Relaxed point defects in SrLaSc3RuSn2 (P4/mmm)

Each is one defect in a periodic cell, named by the atoms that it adds and removes. Nearby atoms may have rearranged, and its site needn't be the most stable one. Unless it was free, the lattice is the bulk crystal's, which may come from another functional.

One interstitial N atom (La8NRu8Sc24Sn16Sr8), relaxed in r2SCAN with the lattice free:
65
Lattice="9.2229 0 0 0 9.2229 0 -13.8343 -13.8343 20.1921" pbc="T T T"
Sc 6.92 0.038 0.002
Sc 2.308 0.137 0.002
Sc 0.14 2.306 0.002
N 2.308 2.306 0.002
Sc 4.477 2.306 0.002
Sc 2.308 4.474 0.002
Sc 6.92 4.573 0.002
Sc 0.04 6.917 0.002
Sc 4.576 6.917 0.002
Sn -0.014 -0.017 2.049
Sn 4.631 -0.017 2.049
Sn -0.014 4.628 2.049
Sn 4.631 4.628 2.049
Sr 2.308 2.306 2.84
Sr 6.92 2.306 2.903
Sr 2.308 6.917 2.903
Sr 6.92 6.917 2.917
La 0.004 0.002 5.614
La 4.612 0.002 5.614
La 0.004 4.61 5.614
La 4.612 4.61 5.614
Sn -2.303 -2.306 6.396
Sn 2.308 -2.306 6.389
Sn -2.303 2.306 6.389
Sn 2.308 2.306 6.373
Sc -2.303 -4.614 8.577
Sc 2.308 -4.615 8.575
Sc -4.612 -2.306 8.577
Sc 0.005 -2.306 8.577
Sc -2.303 0.003 8.577
Sc 2.308 0.003 8.575
Sc -4.612 2.306 8.575
Sc 0.006 2.306 8.575
Ru -6.915 -6.917 10.102
Ru -2.303 -6.917 10.098
Ru -4.609 -4.611 10.098
Ru 0.002 -4.611 10.098
Ru -6.915 -2.306 10.098
Ru -2.303 -2.306 10.094
Ru -4.609 0 10.098
Ru 0.002 0 10.098
Sc -4.606 -6.917 11.619
Sc -0.001 -6.917 11.619
Sc -6.915 -4.608 11.619
Sc -2.303 -4.608 11.62
Sc -4.606 -2.306 11.62
Sc -0.001 -2.306 11.62
Sc -6.915 -0.003 11.619
Sc -2.303 -0.003 11.62
Sn -6.915 -6.917 13.8
Sn -2.303 -6.917 13.807
Sn -6.915 -2.306 13.807
Sn -2.303 -2.306 13.822
La -9.222 -9.225 14.581
La -4.607 -9.225 14.581
La -9.222 -4.61 14.581
La -4.607 -4.61 14.581
Sr -6.915 -11.529 17.292
Sr -11.526 -6.917 17.292
Sr -6.915 -6.917 17.278
Sr -11.526 -11.529 17.356
Sn -9.204 -9.206 18.147
Sn -4.626 -9.206 18.147
Sn -9.204 -4.628 18.147
Sn -4.626 -4.628 18.147
